Relaxed point defects in Zr4Zn2N (Fd-3m)

Each is one defect in a periodic cell, named by the atoms that it adds and removes. Nearby atoms may have rearranged, and its site needn't be the most stable one. Unless it was free, the lattice is the bulk crystal's, which may come from another functional.

One Zn vacancy (N8Zn15Zr32), relaxed in r2SCAN:
55
Lattice="6.2212 0 6.2212 0 -6.2212 -6.2212 18.6635 18.6635 12.4423" pbc="T T T"
Zr 3.063 -5.974 -3.159
Zr 0.247 -3.158 -3.159
Zr 4.626 -3.82 -1.593
Zr 2.401 -1.595 -1.593
Zr 7.781 1.56 -0.721
N 6.219 -0.002 -0.014
Zn 6.588 -3.628 0.389
Zn 2.593 0.367 0.389
Zr 4.663 -1.558 0.702
Zr 7.778 -0.642 1.557
Zr 5.579 1.557 1.557
Zr 10.043 1.571 1.573
Zr 7.792 3.822 1.573
N 9.314 0.007 3.107
N 6.228 3.093 3.107
Zr 12.422 3.122 3.117
Zr 9.344 6.2 3.117
Zn 5.685 -0.537 3.527
Zn 12.007 5.786 3.576
Zn 9.758 3.537 3.755
Zr 14.021 7.8 3.808
Zr 7.771 1.55 3.861
Zr 10.868 0.706 4.681
Zr 6.927 4.647 4.681
Zn 11.897 3.571 5.783
Zn 9.792 5.676 5.783
Zr 12.448 6.227 6.233
N 9.334 9.334 6.223
Zr 15.573 9.352 6.18
Zr 9.269 3.048 6.528
Zn 15.111 6.704 6.681
Zn 12.925 8.89 6.681
Zr 17.952 7.784 7.782
Zr 14.005 11.73 7.782
Zr 10.875 4.654 8.638
Zr 17.099 10.877 8.612
Zn 19.07 12.849 8.803
Zn 12.896 6.675 8.902
Zn 15.084 8.863 8.852
N 18.673 9.343 9.328
N 15.564 12.452 9.328
Zr 17.118 8.627 10.891
Zr 14.848 10.897 10.891
Zr 19.386 10.91 10.874
Zr 17.131 13.165 10.874
Zr 20.219 13.998 11.807
Zn 22.196 12.005 11.905
Zn 18.226 15.975 11.905
N 18.658 12.437 12.444
N 21.764 15.543 12.449
Zr 17.116 10.895 13.15
Zr 22.51 14.013 14.006
Zr 20.234 16.289 14.006
Zn 22.359 16.137 15.954
Zr 24.844 18.623 18.621
